Relaxed structures from a DFT study of Si on C's site next to interstitial H in C (Fd-3m)

They can include metastable forms and reference structures, such as a clean host or a free molecule. Learned potentials proposed many of the starting structures, and made any amorphous part.

A periodic cell (C255HSi, charge +1), relaxed in HSE06:
257
Lattice="-7.0913 7.0913 7.0913 7.0913 -7.0913 7.0913 7.0913 7.0913 -7.0913" pbc="T T T"
C 7.099 5.322 -5.317
C 5.352 7.139 -5.342
H 4.523 5.727 -3.677
C 3.666 3.44 -3.435
C 5.476 5.179 -3.406
C 7.994 4.425 -2.652
C 4.431 7.988 -2.668
C 2.673 2.625 -2.623
C 4.49 4.362 -2.569
C 2.644 6.241 -2.636
C 6.243 6.197 -2.628
C 1.773 3.546 -1.764
C 8.873 3.542 -1.77
C 3.557 5.315 -1.757
C 5.316 7.084 -1.774
C 3.542 8.87 -1.772
C 1.772 10.641 -1.772
C 3.548 1.745 -1.746
C 5.361 3.507 -1.71
C 7.122 5.306 -1.745
C 1.773 7.118 -1.75
C 2.661 0.872 -0.873
C 4.439 2.637 -0.859
C 0.887 2.659 -0.883
C 7.983 2.658 -0.883
C 2.66 4.43 -0.879
C 6.228 4.421 -0.856
C 0.883 6.21 -0.878
C 4.435 6.203 -0.878
C 2.658 7.99 -0.875
C 6.203 7.975 -0.89
C 0.887 9.754 -0.885
C 4.429 9.751 -0.89
C 0.007 0.004 -0.004
C 3.545 -0.009 0.008
C 1.775 1.771 0.004
C 5.321 1.76 0.016
C 8.864 1.779 -0.004
C -0.001 3.548 0.003
C 3.548 3.541 0.009
C 7.104 3.542 0.017
C 1.773 5.32 0.004
C 5.324 5.314 0.01
C -0.002 7.095 0.005
C 3.544 7.093 0.004
C 7.09 7.085 -0.001
C 1.773 8.871 0.006
C 5.312 8.86 -0.004
C 0.003 10.64 -0.001
C 3.544 10.637 -0.001
C 2.66 -0.891 0.89
C 0.89 0.888 0.888
C 4.431 0.88 0.895
C 7.967 0.896 0.881
C 11.517 0.918 0.86
C -0.885 2.664 0.886
C 2.659 2.658 0.891
C 6.205 2.658 0.895
C 9.747 2.671 0.881
C 0.887 4.432 0.888
C 4.432 4.43 0.892
C 7.984 4.433 0.895
C -0.887 6.204 0.888
C 2.659 6.205 0.888
C 6.205 6.202 0.89
C 0.888 7.979 0.888
C 4.43 7.976 0.887
C -0.882 9.751 0.886
C 2.66 9.753 0.888
C 0.889 11.522 0.886
C -0.876 13.299 0.877
C 3.545 -1.775 1.774
C 1.776 0 1.773
C 5.314 -0.001 1.777
C 8.845 0.02 1.763
C 0.008 1.78 1.773
C 3.545 1.772 1.776
C 7.084 1.779 1.776
C 10.63 1.794 1.763
C -1.772 3.55 1.772
C 1.774 3.546 1.774
C 5.317 3.546 1.777
C 8.864 3.552 1.776
C 0.001 5.318 1.773
C 3.544 5.317 1.775
C 7.092 5.319 1.776
C -1.77 7.087 1.774
C 1.774 7.09 1.773
C 5.312 7.085 1.774
C 0.005 8.861 1.775
C 3.545 8.864 1.773
C -1.767 10.636 1.776
C 1.776 10.637 1.774
C 11.424 -0.702 2.489
C 9.716 0.929 2.644
C 6.198 -2.66 2.658
C 0.893 -0.888 2.66
C 4.43 -0.887 2.661
C 7.937 -0.849 2.668
C -0.874 0.901 2.661
C 2.66 0.886 2.66
C 6.189 0.9 2.663
C 0.89 2.662 2.659
C 4.428 2.662 2.661
C 7.968 2.671 2.66
C -0.886 4.433 2.658
C 2.659 4.431 2.659
C 6.203 4.435 2.661
C -2.658 6.203 2.66
C 0.89 6.201 2.658
C 4.429 6.202 2.659
C -0.872 7.962 2.661
C 2.662 7.975 2.658
C 6.193 7.965 2.657
C -2.622 9.712 2.673
C 0.898 9.741 2.659
C 4.431 9.75 2.657
C -0.858 11.5 2.66
C 3.547 -3.545 3.543
C 7.082 -3.546 3.545
C 1.779 -1.776 3.546
C 5.314 -1.771 3.547
C 0.009 -0.003 3.545
C 3.545 0 3.546
C 7.063 0.026 3.547
C 10.592 0.066 3.525
C -1.771 1.781 3.542
C 1.774 1.772 3.544
C 5.31 1.78 3.547
C 8.846 1.794 3.546
C 0 3.546 3.543
C 3.544 3.547 3.545
C 7.087 3.552 3.546
C -1.773 5.317 3.544
C 1.774 5.316 3.543
C 5.317 5.319 3.544
C -3.544 7.086 3.547
C 0.008 7.082 3.544
C 3.546 7.09 3.543
C 7.09 7.089 3.544
C -1.745 8.833 3.549
C 1.779 8.859 3.545
C 5.316 8.863 3.543
C 8.754 -1.663 3.648
C 0.026 10.614 3.557
C 6.202 -4.432 4.431
C 4.431 -2.658 4.431
C 2.662 -0.89 4.43
C 6.194 -0.881 4.437
C 0.889 0.884 4.431
C 4.429 0.889 4.432
C 7.969 0.9 4.436
C -0.888 2.662 4.428
C 2.658 2.659 4.43
C 6.201 2.664 4.432
C 9.747 2.666 4.431
C -2.663 4.432 4.429
C 0.885 4.431 4.428
C 4.432 4.433 4.429
C 7.98 4.435 4.429
C -4.432 6.203 4.433
C -0.886 6.201 4.429
C 2.66 6.204 4.427
C 6.207 6.205 4.428
C -2.654 7.964 4.438
C 0.892 7.971 4.43
C 4.432 7.98 4.427
C -0.867 9.728 4.446
C 2.664 9.752 4.427
C 7.943 -2.647 4.466
C 7.093 -5.316 5.316
C 5.316 -3.542 5.318
C 3.547 -1.772 5.318
C 7.067 -1.771 5.342
C 1.777 -0.008 5.314
C 5.313 0.004 5.322
C -0.003 1.769 5.312
C 3.544 1.772 5.315
C 7.087 1.78 5.322
C -1.781 3.546 5.311
C 1.77 3.543 5.312
C 5.319 3.548 5.315
C -3.547 5.317 5.319
C -0.005 5.316 5.311
C 3.546 5.32 5.311
C 7.098 5.32 5.311
C -5.317 7.088 5.321
C -1.771 7.083 5.321
C 1.773 7.091 5.311
C 5.321 7.096 5.31
C 0.012 8.852 5.325
C 3.547 8.873 5.307
C 6.207 -6.201 6.2
C 4.431 -4.424 6.198
C 2.663 -2.657 6.206
C 6.193 -2.656 6.217
C 0.899 -0.89 6.215
C 4.431 -0.886 6.207
C 2.659 0.874 6.193
C 6.203 0.89 6.207
C 0.881 2.654 6.194
C 4.433 2.66 6.201
C -4.433 4.432 6.205
C -0.9 4.429 6.191
C 2.656 4.433 6.195
C 6.217 4.435 6.191
C -6.202 6.204 6.203
C -2.661 6.2 6.207
C 0.878 6.205 6.194
C 4.435 6.212 6.189
C -0.886 7.971 6.209
C 2.658 7.995 6.184
C 5.322 -5.304 7.08
C 3.547 -3.54 7.089
C 1.78 -1.774 7.098
C 5.313 -1.772 7.098
C 3.546 -0.003 7.09
C 1.772 1.747 7.065
C 5.317 1.775 7.093
C -0.026 3.543 7.065
C 3.543 3.546 7.08
C -5.317 5.318 7.092
C -1.778 5.316 7.089
C 1.759 5.319 7.069
C 5.342 5.322 7.063
C -0.004 7.089 7.09
C 3.538 7.122 7.053
C 2.648 2.623 7.941
C 0.849 4.42 7.941
C 4.464 4.451 7.939
C 2.638 6.251 7.916
C 4.43 -2.656 7.98
C 2.662 -0.887 7.981
C 0.882 0.877 7.973
C 4.434 0.883 7.978
C -0.897 2.653 7.971
C -2.661 4.431 7.977
C -0.893 6.204 7.977
C 3.615 5.441 8.721
C 1.667 3.436 8.752
C 3.546 -1.772 8.867
C 1.772 -0.004 8.863
C -0.024 1.748 8.862
C 3.547 1.762 8.864
C -1.777 3.543 8.861
C -0.013 5.318 8.862
C 4.43 -4.424 9.747
C 0.852 2.625 9.738
C 2.659 -2.656 9.751
C 0.887 -0.887 9.751
C 2.66 0.88 9.751
C -4.429 4.431 9.75
Si 2.651 4.427 9.752
C 3.543 -3.541 10.636
C 1.774 -1.772 10.637
C 1.774 1.764 10.637
C 0.887 0.884 11.524

A periodic cell (C255HSi, charge +1), relaxed in DD-r2SCAN (17.3% exact exchange):
257
Lattice="-7.0913 7.0913 7.0913 7.0913 -7.0913 7.0913 7.0913 7.0913 -7.0913" pbc="T T T"
C 7.098 5.322 -5.316
C 5.348 7.14 -5.344
H 4.564 5.729 -3.714
C 3.665 3.442 -3.437
C 5.482 5.17 -3.397
C 7.995 4.424 -2.651
C 4.431 7.987 -2.669
C 2.673 2.626 -2.623
C 4.49 4.361 -2.569
C 2.644 6.24 -2.638
C 6.244 6.194 -2.626
C 1.773 3.546 -1.763
C 8.874 3.542 -1.769
C 3.557 5.315 -1.757
C 1.773 7.117 -1.751
C 5.315 7.082 -1.774
C 3.541 8.869 -1.773
C 1.771 10.641 -1.772
C 3.547 1.745 -1.746
C 5.36 3.505 -1.709
C 7.123 5.305 -1.743
C 2.66 0.872 -0.873
C 4.438 2.636 -0.858
C 0.886 2.659 -0.883
C 7.983 2.658 -0.883
C 2.66 4.43 -0.879
C 6.227 4.42 -0.855
C 0.882 6.21 -0.878
C 4.435 6.203 -0.878
C 2.658 7.99 -0.875
C 6.203 7.975 -0.89
C 0.886 9.754 -0.884
C 4.428 9.751 -0.89
C 0.006 0.004 -0.004
C 3.544 -0.009 0.008
C 1.774 1.771 0.004
C 5.321 1.76 0.016
C 8.863 1.779 -0.004
C -0.001 3.548 0.003
C 3.548 3.541 0.009
C 7.104 3.541 0.018
C 1.772 5.32 0.004
C 5.323 5.314 0.01
C -0.002 7.095 0.005
C 3.544 7.093 0.004
C 7.09 7.085 0
C 1.773 8.871 0.006
C 5.312 8.86 -0.004
C 0.002 10.64 -0.001
C 3.543 10.637 0
C 2.66 -0.891 0.89
C 0.889 0.888 0.888
C 4.43 0.879 0.895
C 7.965 0.896 0.881
C 11.515 0.92 0.857
C -0.885 2.664 0.886
C 2.658 2.657 0.891
C 6.204 2.658 0.895
C 9.746 2.672 0.881
C 0.886 4.432 0.888
C 4.432 4.43 0.892
C 7.983 4.433 0.895
C -0.887 6.204 0.888
C 2.659 6.204 0.888
C 6.204 6.202 0.89
C 0.888 7.979 0.888
C 4.429 7.975 0.887
C -0.883 9.751 0.887
C 2.659 9.753 0.888
C 0.888 11.522 0.887
C -0.878 13.299 0.877
C 3.545 -1.775 1.774
C 1.775 -0.001 1.774
C 5.313 -0.001 1.777
C 8.843 0.021 1.763
C 0.007 1.779 1.773
C 3.544 1.772 1.776
C 7.083 1.779 1.777
C 10.629 1.796 1.762
C 1.773 3.546 1.774
C 5.316 3.546 1.777
C -1.773 3.55 1.772
C 8.863 3.552 1.776
C 0.001 5.318 1.773
C 3.544 5.317 1.775
C 7.091 5.319 1.776
C -1.77 7.087 1.774
C 1.774 7.09 1.773
C 5.312 7.085 1.774
C 0.004 8.86 1.775
C 3.545 8.864 1.773
C -1.767 10.636 1.778
C 1.776 10.636 1.775
C 11.414 -0.692 2.48
C 9.714 0.93 2.644
C 6.197 -2.66 2.659
C 0.893 -0.888 2.66
C 4.429 -0.887 2.661
C 7.937 -0.849 2.668
C -0.876 0.901 2.661
C 2.659 0.886 2.661
C 6.189 0.899 2.663
C 0.889 2.662 2.659
C 4.427 2.662 2.662
C 7.967 2.671 2.66
C -0.887 4.433 2.658
C 2.658 4.431 2.659
C 6.202 4.435 2.661
C -2.659 6.203 2.66
C 0.89 6.2 2.659
C 4.429 6.202 2.659
C -0.873 7.962 2.661
C 2.662 7.975 2.658
C 6.193 7.966 2.657
C -2.622 9.712 2.674
C 0.898 9.74 2.66
C 4.431 9.75 2.657
C -0.856 11.498 2.663
C 7.081 -3.546 3.545
C 1.779 -1.777 3.547
C 5.313 -1.771 3.547
C 0.008 -0.005 3.545
C 3.545 0 3.546
C 7.063 0.026 3.547
C 10.591 0.066 3.523
C -1.772 1.781 3.542
C 1.773 1.772 3.544
C 5.309 1.78 3.547
C 8.845 1.795 3.546
C -0.001 3.546 3.543
C 3.543 3.547 3.545
C 7.086 3.552 3.546
C -1.774 5.317 3.544
C 1.773 5.316 3.543
C 5.317 5.319 3.544
C -3.544 7.086 3.548
C 0.007 7.082 3.544
C 3.546 7.09 3.543
C 7.09 7.089 3.544
C -1.746 8.833 3.549
C 1.78 8.859 3.545
C 5.316 8.863 3.543
C 8.755 -1.666 3.646
C 0.028 10.612 3.558
C 6.201 -4.432 4.431
C 4.431 -2.658 4.431
C 2.661 -0.89 4.43
C 6.193 -0.881 4.437
C 0.888 0.883 4.431
C 4.428 0.889 4.433
C 7.968 0.9 4.436
C -0.889 2.661 4.428
C 2.658 2.659 4.43
C 6.201 2.664 4.432
C 9.746 2.666 4.431
C -2.663 4.432 4.429
C 0.885 4.431 4.428
C 4.431 4.433 4.429
C 7.979 4.435 4.43
C -4.432 6.203 4.433
C -0.887 6.2 4.429
C 2.659 6.204 4.427
C 6.206 6.205 4.429
C -2.655 7.964 4.438
C 0.891 7.971 4.43
C 4.432 7.98 4.427
C -0.867 9.727 4.447
C 2.664 9.752 4.427
C 7.942 -2.646 4.466
C 7.093 -5.316 5.316
C 5.316 -3.541 5.317
C 3.546 -1.772 5.319
C 7.067 -1.771 5.342
C 1.776 -0.008 5.314
C 5.312 0.004 5.322
C -0.004 1.769 5.312
C 3.543 1.772 5.316
C 7.086 1.78 5.322
C -1.781 3.546 5.311
C 1.769 3.543 5.312
C 5.319 3.548 5.315
C -3.548 5.317 5.319
C -0.006 5.316 5.311
C 3.545 5.32 5.311
C 7.097 5.32 5.312
C -5.317 7.088 5.321
C -1.772 7.083 5.321
C 1.772 7.091 5.31
C 5.321 7.096 5.31
C 0.011 8.851 5.325
C 3.546 8.873 5.307
C 6.206 -6.201 6.2
C 4.431 -4.423 6.197
C 2.663 -2.657 6.206
C 6.193 -2.656 6.217
C 0.899 -0.89 6.216
C 4.43 -0.886 6.207
C 2.658 0.874 6.193
C 6.203 0.89 6.207
C 0.88 2.653 6.194
C 4.432 2.661 6.202
C -4.433 4.432 6.205
C -0.901 4.429 6.191
C 2.656 4.433 6.195
C 6.216 4.435 6.192
C -6.203 6.204 6.203
C -2.662 6.2 6.207
C 0.877 6.205 6.193
C 4.434 6.213 6.189
C -0.887 7.97 6.209
C 2.657 7.995 6.183
C 5.321 -5.303 7.079
C 3.546 -3.539 7.089
C 1.78 -1.774 7.099
C 5.313 -1.772 7.098
C 3.545 -0.003 7.09
C 1.772 1.748 7.066
C 5.317 1.775 7.093
C -0.026 3.543 7.066
C 3.543 3.547 7.08
C -5.318 5.318 7.093
C -1.778 5.315 7.089
C 1.757 5.32 7.068
C 5.341 5.322 7.064
C -0.005 7.089 7.09
C 3.537 7.122 7.052
C 2.647 2.624 7.942
C 0.849 4.42 7.941
C 4.464 4.453 7.94
C 2.636 6.251 7.914
C 4.43 -2.656 7.98
C 2.662 -0.887 7.981
C 0.882 0.877 7.973
C 4.434 0.883 7.978
C -0.897 2.653 7.971
C -2.662 4.43 7.977
C -0.894 6.204 7.977
C 3.611 5.441 8.722
C 1.67 3.439 8.755
C 3.546 -1.772 8.867
C 1.772 -0.004 8.864
C -0.024 1.749 8.862
C 3.546 1.762 8.864
C -1.778 3.543 8.861
C -0.014 5.318 8.862
C 4.43 -4.423 9.747
C 0.853 2.625 9.738
C 2.659 -2.656 9.752
C 0.886 -0.887 9.752
C 2.66 0.88 9.751
C -4.43 4.431 9.75
Si 2.652 4.428 9.752
C 3.543 -3.541 10.636
C 1.773 -1.772 10.637
C 1.774 1.764 10.637
C -3.545 3.546 10.635
C 0.886 0.884 11.524

A periodic cell (C255HSi, charge +1), relaxed in r2SCAN:
257
Lattice="-7.1195 7.1195 7.1195 7.1195 -7.1195 7.1195 7.1195 7.1195 -7.1195" pbc="T T T"
C 7.126 5.343 -5.334
H 4.637 5.744 -3.792
C 3.679 3.457 -3.451
C 5.516 5.174 -3.394
C 8.028 4.44 -2.66
C 4.448 8.018 -2.681
C 2.684 2.637 -2.634
C 4.51 4.379 -2.579
C 6.27 6.215 -2.634
C 2.655 6.264 -2.65
C 3.561 1.752 -1.753
C 1.78 3.56 -1.77
C 8.91 3.556 -1.775
C 3.573 5.337 -1.765
C 1.78 7.145 -1.758
C 5.336 7.109 -1.781
C 3.556 8.904 -1.78
C 1.778 10.683 -1.778
C 5.382 3.517 -1.714
C 7.154 5.324 -1.746
C 2.671 0.876 -0.876
C 4.456 2.646 -0.86
C 0.89 2.67 -0.886
C 8.014 2.668 -0.886
C 2.671 4.448 -0.883
C 6.253 4.436 -0.856
C 0.886 6.234 -0.881
C 4.452 6.227 -0.882
C 2.668 8.021 -0.879
C 6.227 8.006 -0.894
C 0.889 9.793 -0.887
C 4.446 9.789 -0.893
C 2.668 11.569 -0.889
C 0.005 0.004 -0.003
C 3.558 -0.009 0.008
C 1.781 1.778 0.004
C 5.342 1.766 0.017
C 8.898 1.786 -0.004
C -0.001 3.563 0.003
C 3.562 3.555 0.01
C 7.132 3.555 0.019
C 1.78 5.342 0.004
C 5.344 5.335 0.011
C -0.002 7.123 0.005
C 3.558 7.121 0.004
C 7.118 7.113 0
C 1.78 8.906 0.006
C 5.333 8.895 -0.004
C 0.002 10.682 0
C 3.557 10.679 0
C 2.67 -0.894 0.894
C 0.892 0.891 0.892
C 4.447 0.883 0.899
C 7.996 0.9 0.884
C 11.558 0.928 0.857
C -0.889 2.675 0.889
C 2.669 2.668 0.895
C 6.229 2.668 0.9
C 9.784 2.684 0.884
C 0.89 4.45 0.891
C 4.449 4.448 0.896
C 8.015 4.451 0.899
C -0.891 6.229 0.892
C 2.669 6.229 0.892
C 6.229 6.227 0.894
C 0.891 8.01 0.892
C 4.447 8.007 0.89
C -0.887 9.791 0.891
C 2.67 9.791 0.892
C 0.891 11.568 0.891
C 3.559 -1.782 1.781
C 1.782 -0.001 1.781
C 5.333 -0.001 1.785
C 8.876 0.022 1.769
C 12.483 0.052 1.751
C 0.006 1.786 1.78
C 3.558 1.779 1.784
C 7.11 1.787 1.784
C 10.669 1.805 1.768
C 1.78 3.56 1.781
C 5.337 3.56 1.785
C 8.898 3.567 1.783
C 0.001 5.339 1.78
C 3.558 5.338 1.782
C 7.119 5.34 1.784
C -1.777 7.115 1.781
C 1.781 7.118 1.781
C 5.333 7.113 1.781
C 0.004 8.895 1.782
C 3.559 8.899 1.78
C -1.774 10.679 1.788
C 1.783 10.678 1.782
C 11.444 -0.679 2.476
C 6.222 -2.67 2.669
Si 9.784 -2.671 2.672
C 0.896 -0.892 2.671
C 4.447 -0.891 2.672
C 7.968 -0.852 2.679
C -0.882 0.904 2.671
C 2.669 0.889 2.672
C 6.213 0.903 2.674
C 9.75 0.936 2.653
C 0.891 2.672 2.67
C 4.444 2.673 2.673
C 7.998 2.682 2.671
C 2.668 4.449 2.67
C -0.89 4.45 2.669
C 6.226 4.452 2.672
C -2.669 6.227 2.671
C 0.893 6.225 2.669
C 4.446 6.226 2.669
C -0.876 7.994 2.672
C 2.673 8.006 2.669
C 6.218 7.998 2.667
C -2.633 9.751 2.686
C 0.903 9.777 2.671
C 4.448 9.788 2.668
C -0.856 11.54 2.681
C 10.633 0.066 3.535
C 3.561 -3.559 3.557
C 7.109 -3.559 3.559
C 1.787 -1.784 3.561
C 5.334 -1.778 3.561
C 0.007 -0.007 3.559
C 3.558 0 3.561
C 7.091 0.026 3.561
C -1.78 1.788 3.556
C 1.779 1.778 3.559
C 5.33 1.787 3.561
C 8.88 1.803 3.561
C -0.001 3.56 3.557
C 3.557 3.56 3.559
C 7.114 3.567 3.561
C -1.781 5.338 3.558
C 1.78 5.337 3.557
C 5.338 5.341 3.559
C -3.559 7.114 3.562
C 0.007 7.11 3.558
C 3.56 7.118 3.557
C 7.118 7.117 3.558
C -1.753 8.868 3.564
C 1.788 8.893 3.559
C 5.337 8.898 3.557
C 0.032 10.649 3.575
C 8.791 -1.673 3.66
C 6.226 -4.449 4.449
C 4.448 -2.668 4.449
C 2.672 -0.893 4.448
C 0.89 0.886 4.449
C -0.893 2.672 4.446
C 2.668 2.669 4.448
C 9.785 2.677 4.449
C -2.674 4.45 4.447
C 0.888 4.449 4.446
C 4.448 4.451 4.447
C 8.01 4.453 4.448
C -0.891 6.225 4.447
C 2.669 6.229 4.445
C 6.231 6.23 4.446
C 0.895 8.002 4.447
C 4.45 8.012 4.444
C 2.675 9.791 4.445
C 7.974 -2.656 4.483
C 6.217 -0.884 4.455
C 4.446 0.893 4.451
C 8 0.904 4.454
C 6.225 2.675 4.45
C -4.45 6.227 4.451
C -2.665 7.995 4.456
C -0.869 9.764 4.466
C 7.121 -5.337 5.338
C 5.337 -3.555 5.338
C 3.561 -1.779 5.34
C 1.783 -0.008 5.335
C 5.333 0.004 5.344
C -0.004 1.776 5.333
C 3.557 1.779 5.337
C 7.114 1.787 5.344
C -1.788 3.56 5.332
C 1.776 3.557 5.333
C 5.339 3.563 5.337
C -3.562 5.338 5.34
C -0.007 5.337 5.332
C 3.559 5.341 5.332
C 7.125 5.341 5.334
C -5.339 7.116 5.343
C -1.779 7.111 5.343
C 1.779 7.119 5.331
C 5.342 7.124 5.331
C 0.011 8.885 5.347
C 3.56 8.908 5.328
C 7.095 -1.778 5.363
C 6.231 -6.226 6.225
C 4.448 -4.44 6.221
C 2.674 -2.668 6.232
C 6.217 -2.666 6.241
C 0.904 -0.894 6.242
C 4.448 -0.889 6.232
C 2.668 0.878 6.218
C 6.227 0.893 6.233
C 0.884 2.664 6.218
C 4.449 2.672 6.227
C -0.905 4.446 6.216
C 2.666 4.451 6.22
C 6.241 4.453 6.217
C -6.228 6.229 6.229
C -2.673 6.225 6.232
C 0.88 6.23 6.217
C 4.451 6.238 6.213
C -0.891 8.001 6.234
C 2.666 8.028 6.206
C 5.342 -5.323 7.105
C 3.56 -3.553 7.117
C 1.788 -1.781 7.128
C 5.334 -1.779 7.126
C 3.559 -0.003 7.119
C 1.779 1.755 7.095
C 5.338 1.782 7.122
C -0.027 3.557 7.094
C 3.557 3.561 7.109
C -5.34 5.339 7.122
C -1.786 5.336 7.117
C 1.763 5.341 7.095
C 5.361 5.343 7.092
C -0.006 7.117 7.118
C 3.549 7.152 7.078
C 2.642 6.278 7.942
C 4.447 -2.666 8.012
C 2.673 -0.891 8.013
C 0.885 0.88 8.005
C 4.451 0.887 8.01
C 2.657 2.635 7.974
C -0.901 2.664 8.003
C -2.673 4.448 8.009
C 0.852 4.437 7.973
C 4.481 4.473 7.973
C -0.898 6.228 8.009
C 6.236 6.233 8.001
C 1.678 3.455 8.792
C 3.62 5.468 8.754
C 5.339 -3.555 8.898
C 3.56 -1.779 8.902
C 1.779 -0.004 8.899
C -0.024 1.756 8.898
C 3.56 1.769 8.9
C -1.785 3.557 8.897
C -0.014 5.34 8.898
C 4.447 -4.441 9.786
C 2.669 -2.666 9.791
C 0.89 -0.89 9.791
C 2.67 0.884 9.791
C 0.856 2.637 9.776
C -4.447 4.448 9.789
C 3.556 -3.555 10.678
C 1.78 -1.779 10.68
C 1.781 1.771 10.679
C 0.89 0.887 11.57
